Relaxed structures: Cmcm CaTi2O4(001) on Fm-3m Au(111)

5 cells of CaTi2O4(001) on 10 of Au(111), with [1-10] along [1-21]; the film is strained by +0.7% and −2.4% in the plane and +0.9% along its normal. The learned potential PET-MAD placed the film on the substrate, for up to three pairs of terminations. DFT then relaxed up to 6 Å on each side of the interface, with the rest of the substrate held and the rest of the film rigid, and the same atoms of each slab alone.

The interface (50 Au, 15 Ca, 60 O and 30 Ti atoms), relaxed in r2SCAN+rVV10:
155
Lattice="0 5.0357 0 -14.5368 0 0 0 0 40.32" pbc="T T F"
Au -14.535 1.676 7.089
Au -11.628 1.676 7.089
Au -8.721 1.676 7.089
Au -5.813 1.676 7.089
Au -2.906 1.676 7.089
Au -13.082 4.194 7.089
Au -10.174 4.194 7.089
Au -7.267 4.194 7.089
Au -4.36 4.194 7.089
Au -1.452 4.194 7.089
Au -13.083 2.514 9.517
Au -10.176 2.514 9.517
Au -7.268 2.514 9.517
Au -4.361 2.514 9.517
Au -1.454 2.514 9.517
Au -11.629 5.032 9.517
Au -8.722 5.032 9.517
Au -5.814 5.032 9.517
Au -2.907 5.032 9.517
Au 0 5.032 9.517
Au -13.083 0.839 11.888
Au -10.176 0.839 11.888
Au -7.268 0.839 11.888
Au -4.361 0.839 11.888
Au -1.454 0.839 11.888
Au -11.629 3.357 11.888
Au -8.722 3.357 11.888
Au -5.815 3.357 11.888
Au -2.907 3.357 11.888
Au 0 3.357 11.888
Au -14.509 1.696 14.243
Au -5.83 1.671 14.242
Au -2.905 1.664 14.225
Au -13.081 4.213 14.214
Au -10.156 4.226 14.242
Au -1.471 4.19 14.224
Au -11.607 1.733 14.253
Au -8.726 1.709 14.263
Au -7.26 4.205 14.279
Au -4.376 4.184 14.269
Au -11.668 0.08 16.573
Au -1.429 2.471 16.64
Au -0.018 5.015 16.598
Au -8.74 0.041 16.664
Au -4.324 2.416 16.651
Au -7.257 2.483 16.721
Au -13.069 2.583 16.747
Au -5.792 4.99 16.741
Au -2.888 4.95 16.694
Au -10.188 2.605 16.807
Ca -2.718 1.364 19.339
Ca -8.522 3.338 19.349
Ca -14.327 0.35 19.43
Ca -5.638 2.336 19.353
Ca -11.431 4.293 19.367
O -9.489 0.274 19.84
O -12.36 1.28 19.84
O -0.764 2.321 19.833
O -3.681 3.319 19.84
O -6.572 4.326 19.835
O -4.45 0.826 21.004
O -7.363 1.828 21.006
O -10.258 2.826 21.011
O -13.17 3.833 21.01
O -1.551 4.859 21.007
Ti -6.331 0.009 21.421
Ti -9.237 1.014 21.412
Ti -12.136 2.006 21.428
Ti -0.522 3.033 21.427
Ti -3.426 4.05 21.414
O -11.026 0.454 22.271
O -13.945 1.462 22.252
O -2.319 2.483 22.263
O -5.219 3.486 22.265
O -8.129 4.491 22.264
Ti -1.256 0.778 22.768
Ti -4.157 1.782 22.767
Ti -7.065 2.788 22.767
Ti -9.966 3.788 22.77
Ti -12.873 4.795 22.767
O -3.107 0.031 23.203
O -6.009 1.036 23.201
O -8.917 2.039 23.204
O -11.821 3.042 23.204
O -0.198 4.056 23.2
O -12.691 0.326 24.625
Ca -7.791 0.482 24.625
O -1.061 1.333 24.625
Ca -10.698 1.489 24.625
O -3.968 2.34 24.625
Ca -13.606 2.496 24.625
O -6.876 3.348 24.625
Ca -1.976 3.503 24.625
O -9.783 4.355 24.625
Ca -4.884 4.511 24.625
O -6.025 0.985 26.079
O -8.932 1.992 26.079
O -11.839 2.999 26.079
O -0.21 4.006 26.079
O -3.118 5.013 26.079
Ti -1.241 0.781 26.505
Ti -4.148 1.788 26.505
Ti -7.056 2.795 26.505
Ti -9.963 3.802 26.505
Ti -12.87 4.809 26.505
O -11.053 0.387 27.155
O -13.96 1.394 27.155
O -2.33 2.401 27.155
O -5.238 3.408 27.155
O -8.145 4.415 27.155
Ti -9.235 1.002 27.805
Ti -12.142 2.009 27.805
Ti -0.513 3.016 27.805
Ti -3.42 4.023 27.805
Ti -6.327 5.03 27.805
O -4.449 0.796 28.231
O -7.356 1.803 28.231
O -10.264 2.81 28.231
O -13.171 3.817 28.231
O -1.542 4.825 28.231
Ca -14.303 0.315 29.641
Ca -2.674 1.323 29.641
Ca -5.581 2.33 29.641
Ca -8.489 3.337 29.641
Ca -11.396 4.344 29.641
O -9.411 0.447 29.669
O -12.319 1.454 29.669
O -0.689 2.461 29.669
O -3.597 3.468 29.669
O -6.504 4.475 29.669
O -4.463 0.766 31.035
O -7.371 1.773 31.035
O -10.278 2.78 31.035
O -13.185 3.787 31.035
O -1.556 4.794 31.035
Ti -9.248 0.961 31.589
Ti -12.156 1.968 31.589
Ti -0.526 2.975 31.589
Ti -3.434 3.982 31.589
Ti -6.341 4.989 31.589
O -11.078 0.304 32.135
O -13.985 1.311 32.135
O -2.356 2.318 32.135
O -5.263 3.326 32.135
O -8.17 4.333 32.135
Ti -1.283 0.613 32.655
Ti -4.19 1.62 32.655
Ti -7.098 2.627 32.655
Ti -10.005 3.634 32.655
Ti -12.912 4.641 32.655
O -3.097 0.046 33.231
O -6.004 1.053 33.231
O -8.912 2.06 33.231
O -11.819 3.067 33.231
O -0.189 4.074 33.231

The strained slab of Cmcm CaTi2O4(001) alone (15 Ca, 60 O and 30 Ti atoms), relaxed in r2SCAN+rVV10:
105
Lattice="0 5.0357 0 -14.5368 0 0 0 0 26.88" pbc="T T F"
Ca -14.314 0.358 6.616
Ca -2.684 1.365 6.616
Ca -5.591 2.373 6.616
Ca -8.499 3.38 6.616
Ca -11.406 4.387 6.616
O -9.453 0.335 6.701
O -12.36 1.342 6.701
O -0.731 2.349 6.701
O -3.638 3.356 6.701
O -6.546 4.363 6.701
O -4.463 0.806 7.96
O -7.37 1.813 7.96
O -10.277 2.821 7.96
O -13.185 3.828 7.96
O -1.555 4.835 7.96
Ti -9.247 0.978 8.405
Ti -12.155 1.985 8.405
Ti -0.525 2.992 8.405
Ti -3.433 3.999 8.405
Ti -6.34 5.007 8.405
O -11.057 0.404 9.146
O -13.964 1.411 9.146
O -2.335 2.418 9.146
O -5.242 3.425 9.146
O -8.149 4.432 9.146
Ti -1.257 0.766 9.74
Ti -4.164 1.774 9.74
Ti -7.072 2.781 9.74
Ti -9.979 3.788 9.74
Ti -12.886 4.795 9.74
O -6.028 0.993 10.144
O -8.936 2 10.144
O -11.843 3.007 10.144
O -0.214 4.014 10.144
O -3.121 5.021 10.144
O -12.697 0.318 11.594
Ca -7.797 0.473 11.593
O -1.068 1.325 11.594
Ca -10.705 1.481 11.593
O -3.975 2.332 11.594
Ca -13.612 2.488 11.593
O -6.882 3.339 11.594
Ca -1.983 3.495 11.593
O -9.79 4.346 11.594
Ca -4.89 4.502 11.593
O -6.031 0.976 13.047
O -8.939 1.983 13.047
O -11.846 2.991 13.047
O -0.217 3.998 13.047
O -3.124 5.005 13.047
Ti -1.248 0.772 13.473
Ti -4.155 1.78 13.473
Ti -7.062 2.787 13.473
Ti -9.97 3.794 13.473
Ti -12.877 4.801 13.473
O -11.059 0.379 14.123
O -13.967 1.386 14.123
O -2.337 2.393 14.123
O -5.245 3.4 14.123
O -8.152 4.407 14.123
Ti -9.241 0.993 14.773
Ti -12.149 2.001 14.773
Ti -0.519 3.008 14.773
Ti -3.427 4.015 14.773
Ti -6.334 5.022 14.773
O -4.456 0.788 15.199
O -7.363 1.795 15.199
O -10.27 2.802 15.199
O -13.178 3.809 15.199
O -1.548 4.816 15.199
Ca -14.31 0.307 16.609
O -9.418 0.438 16.638
Ca -2.681 1.314 16.609
O -12.325 1.445 16.638
Ca -5.588 2.321 16.609
O -0.696 2.452 16.638
Ca -8.495 3.328 16.609
O -3.603 3.459 16.638
Ca -11.403 4.336 16.609
O -6.511 4.467 16.638
O -4.47 0.757 18.003
O -7.377 1.764 18.003
O -10.285 2.772 18.003
O -13.192 3.779 18.003
O -1.563 4.786 18.003
Ti -9.255 0.952 18.558
Ti -12.162 1.96 18.558
Ti -0.533 2.967 18.558
Ti -3.44 3.974 18.558
Ti -6.348 4.981 18.558
O -11.084 0.296 19.104
O -13.992 1.303 19.104
O -2.362 2.31 19.104
O -5.269 3.317 19.104
O -8.177 4.324 19.104
Ti -1.29 0.604 19.623
Ti -4.197 1.611 19.623
Ti -7.104 2.619 19.623
Ti -10.012 3.626 19.623
Ti -12.919 4.633 19.623
O -3.103 0.037 20.199
O -6.011 1.044 20.199
O -8.918 2.052 20.199
O -11.825 3.059 20.199
O -0.196 4.066 20.199

The interface (50 Au, 15 Ca, 60 O and 30 Ti atoms), relaxed in r2SCAN+rVV10:
155
Lattice="0 5.0357 0 -14.5368 0 0 0 0 38.4" pbc="T T F"
Au -14.535 1.676 6.507
Au -11.628 1.676 6.507
Au -8.721 1.676 6.507
Au -5.813 1.676 6.507
Au -2.906 1.676 6.507
Au -13.082 4.194 6.507
Au -10.174 4.194 6.507
Au -7.267 4.194 6.507
Au -4.36 4.194 6.507
Au -1.452 4.194 6.507
Au -13.083 2.514 8.935
Au -10.176 2.514 8.935
Au -7.268 2.514 8.935
Au -4.361 2.514 8.935
Au -1.454 2.514 8.935
Au -11.629 5.032 8.935
Au -8.722 5.032 8.935
Au -5.814 5.032 8.935
Au -2.907 5.032 8.935
Au 0 5.032 8.935
Au -13.083 0.839 11.306
Au -10.176 0.839 11.306
Au -7.268 0.839 11.306
Au -4.361 0.839 11.306
Au -1.454 0.839 11.306
Au -11.629 3.357 11.306
Au -8.722 3.357 11.306
Au -5.815 3.357 11.306
Au -2.907 3.357 11.306
Au 0 3.357 11.306
Au -11.63 1.66 13.63
Au -8.704 1.685 13.633
Au -4.357 4.2 13.648
Au -1.421 4.187 13.641
Au -0.029 1.649 13.683
Au -5.807 1.716 13.66
Au -2.935 1.679 13.697
Au -13.076 4.213 13.7
Au -10.216 4.182 13.7
Au -7.297 4.195 13.674
Au -5.774 0.067 15.942
Au -13.105 2.45 15.943
Au -10.168 2.435 16.019
Au -8.769 5.024 16.033
Au -2.821 4.996 16.013
Au -7.272 2.472 16.146
Au -1.535 2.51 16.059
Au -11.662 0.014 16.296
Au -4.417 2.61 16.282
Au -14.511 4.891 16.255
O -3.653 0.489 18.468
O -0.733 1.574 18.46
O -12.387 2.521 18.452
O -9.428 3.531 18.484
O -6.527 4.556 18.459
Ti -13.396 0.797 18.628
Ti -10.523 1.779 18.693
Ti -4.683 3.84 18.697
Ti -1.729 4.852 18.667
Ti -7.588 2.823 18.752
O -8.69 1.199 19.513
O -2.861 3.231 19.522
O -14.487 4.241 19.549
O -11.626 0.176 19.55
O -5.785 2.214 19.55
Ti -6.831 0.493 20.031
Ti -3.922 1.509 20.007
Ti -1.012 2.526 20.025
Ti -12.671 3.492 20.03
Ti -9.762 4.524 20.013
O -2.062 0.734 20.464
O -13.703 1.73 20.485
O -10.811 2.72 20.473
O -7.879 3.763 20.508
O -4.986 4.748 20.505
Ca -0.291 0.187 21.872
Ca -11.927 1.174 21.88
O -4.106 2.042 21.95
Ca -9.021 2.197 21.876
Ca -6.099 3.194 21.89
Ca -3.197 4.216 21.867
O -9.932 0.031 21.956
O -7.028 1.046 21.96
O -1.208 3.06 21.962
O -12.841 4.051 21.959
O -2.051 0.675 23.358
O -13.68 1.682 23.358
O -10.773 2.689 23.358
O -7.866 3.696 23.358
O -4.958 4.703 23.358
Ti -6.836 0.469 23.785
Ti -3.929 1.476 23.785
Ti -1.022 2.483 23.785
Ti -12.651 3.491 23.785
Ti -9.744 4.498 23.785
O -11.561 0.076 24.436
O -8.654 1.083 24.436
O -5.746 2.09 24.436
O -2.839 3.097 24.436
O -14.468 4.104 24.436
Ti -13.379 0.69 25.085
Ti -10.472 1.697 25.085
Ti -7.564 2.705 25.085
Ti -4.657 3.712 25.085
Ti -1.75 4.719 25.085
O -3.627 0.484 25.511
O -0.719 1.492 25.511
O -12.349 2.499 25.511
O -9.441 3.506 25.511
O -6.534 4.513 25.511
O -13.2 0.137 26.964
Ca -5.393 0.988 26.964
O -10.293 1.144 26.964
Ca -2.486 1.996 26.964
O -7.385 2.151 26.964
Ca -14.115 3.003 26.964
O -4.478 3.159 26.964
Ca -11.208 4.01 26.964
O -1.571 4.166 26.964
Ca -8.3 5.017 26.964
O -3.624 0.483 28.406
O -0.716 1.49 28.406
O -12.346 2.498 28.406
O -9.438 3.505 28.406
O -6.531 4.512 28.406
Ti -13.378 0.694 28.808
Ti -10.471 1.701 28.808
Ti -7.564 2.709 28.808
Ti -4.656 3.716 28.808
Ti -1.749 4.723 28.808
O -11.559 0.074 29.458
O -8.652 1.081 29.458
O -5.744 2.089 29.458
O -2.837 3.096 29.458
O -14.466 4.103 29.458
Ti -6.833 0.47 30.151
Ti -3.926 1.477 30.151
Ti -1.018 2.485 30.151
Ti -12.648 3.492 30.151
Ti -9.74 4.499 30.151
O -2.05 0.654 30.593
O -13.679 1.661 30.593
O -10.772 2.668 30.593
O -7.864 3.675 30.593
O -4.957 4.683 30.593
O -9.935 0.097 31.88
Ca -0.252 0.056 31.866
Ca -11.882 1.063 31.866
O -7.028 1.104 31.88
Ca -8.974 2.07 31.866
O -4.12 2.111 31.88
Ca -6.067 3.077 31.866
O -1.213 3.119 31.88
O -12.842 4.126 31.88
Ca -3.16 4.084 31.866

The strained slab of Cmcm CaTi2O4(001) alone (15 Ca, 60 O and 30 Ti atoms), relaxed in r2SCAN+rVV10:
105
Lattice="0 5.0357 0 -14.5368 0 0 0 0 26.88" pbc="T T F"
O -3.616 0.419 6.663
O -0.709 1.426 6.663
O -12.338 2.433 6.663
O -9.431 3.44 6.663
O -6.523 4.448 6.663
Ti -13.432 0.859 7.225
Ti -10.525 1.866 7.225
Ti -7.617 2.873 7.225
Ti -4.71 3.88 7.225
Ti -1.803 4.887 7.225
O -11.595 0.161 7.783
O -8.688 1.168 7.783
O -5.78 2.175 7.783
O -2.873 3.182 7.783
O -14.502 4.189 7.783
Ti -6.86 0.521 8.318
Ti -3.952 1.528 8.318
Ti -1.045 2.535 8.318
Ti -12.675 3.542 8.318
Ti -9.768 4.549 8.318
O -2.081 0.712 8.867
O -13.71 1.72 8.866
O -10.803 2.727 8.867
O -7.895 3.734 8.867
O -4.988 4.741 8.867
O -9.937 0.033 10.243
O -7.03 1.04 10.243
O -4.122 2.047 10.243
O -1.215 3.054 10.243
O -12.844 4.062 10.243
Ca -0.295 0.164 10.261
Ca -11.924 1.171 10.261
Ca -9.017 2.178 10.261
Ca -6.11 3.185 10.261
Ca -3.202 4.192 10.261
O -2.061 0.68 11.679
O -13.691 1.687 11.679
O -10.783 2.695 11.679
O -7.876 3.702 11.679
O -4.969 4.709 11.679
Ti -6.847 0.474 12.106
Ti -3.939 1.482 12.106
Ti -1.032 2.489 12.106
Ti -12.661 3.496 12.106
Ti -9.754 4.503 12.106
O -11.571 0.081 12.757
O -8.664 1.089 12.757
O -5.757 2.096 12.757
O -2.849 3.103 12.757
O -14.479 4.11 12.757
Ti -13.389 0.696 13.405
Ti -10.482 1.703 13.405
Ti -7.575 2.71 13.405
Ti -4.667 3.717 13.405
Ti -1.76 4.724 13.405
O -3.637 0.49 13.832
O -0.73 1.497 13.832
O -12.359 2.504 13.832
O -9.452 3.511 13.832
O -6.544 4.518 13.832
O -13.21 0.142 15.285
Ca -5.403 0.994 15.285
O -10.303 1.15 15.285
Ca -2.496 2.001 15.285
O -7.396 2.157 15.285
Ca -14.125 3.008 15.285
O -4.488 3.164 15.285
Ca -11.218 4.015 15.285
O -1.581 4.171 15.285
Ca -8.311 5.022 15.285
O -3.634 0.489 16.727
O -0.727 1.496 16.727
O -12.356 2.503 16.727
O -9.449 3.51 16.727
O -6.541 4.517 16.727
Ti -13.389 0.7 17.129
Ti -10.481 1.707 17.129
Ti -7.574 2.714 17.129
Ti -4.667 3.721 17.129
Ti -1.759 4.728 17.129
O -11.569 0.08 17.779
O -8.662 1.087 17.779
O -5.755 2.094 17.779
O -2.847 3.101 17.779
O -14.477 4.108 17.779
Ti -6.843 0.476 18.472
Ti -3.936 1.483 18.472
Ti -1.029 2.49 18.472
Ti -12.658 3.497 18.472
Ti -9.751 4.504 18.472
O -2.06 0.66 18.914
O -13.689 1.667 18.914
O -10.782 2.674 18.914
O -7.875 3.681 18.914
O -4.967 4.688 18.914
O -9.945 0.103 20.201
Ca -0.263 0.061 20.187
Ca -11.892 1.068 20.187
O -7.038 1.11 20.201
Ca -8.985 2.075 20.187
O -4.131 2.117 20.201
Ca -6.077 3.083 20.187
O -1.223 3.124 20.201
O -12.853 4.131 20.201
Ca -3.17 4.09 20.187
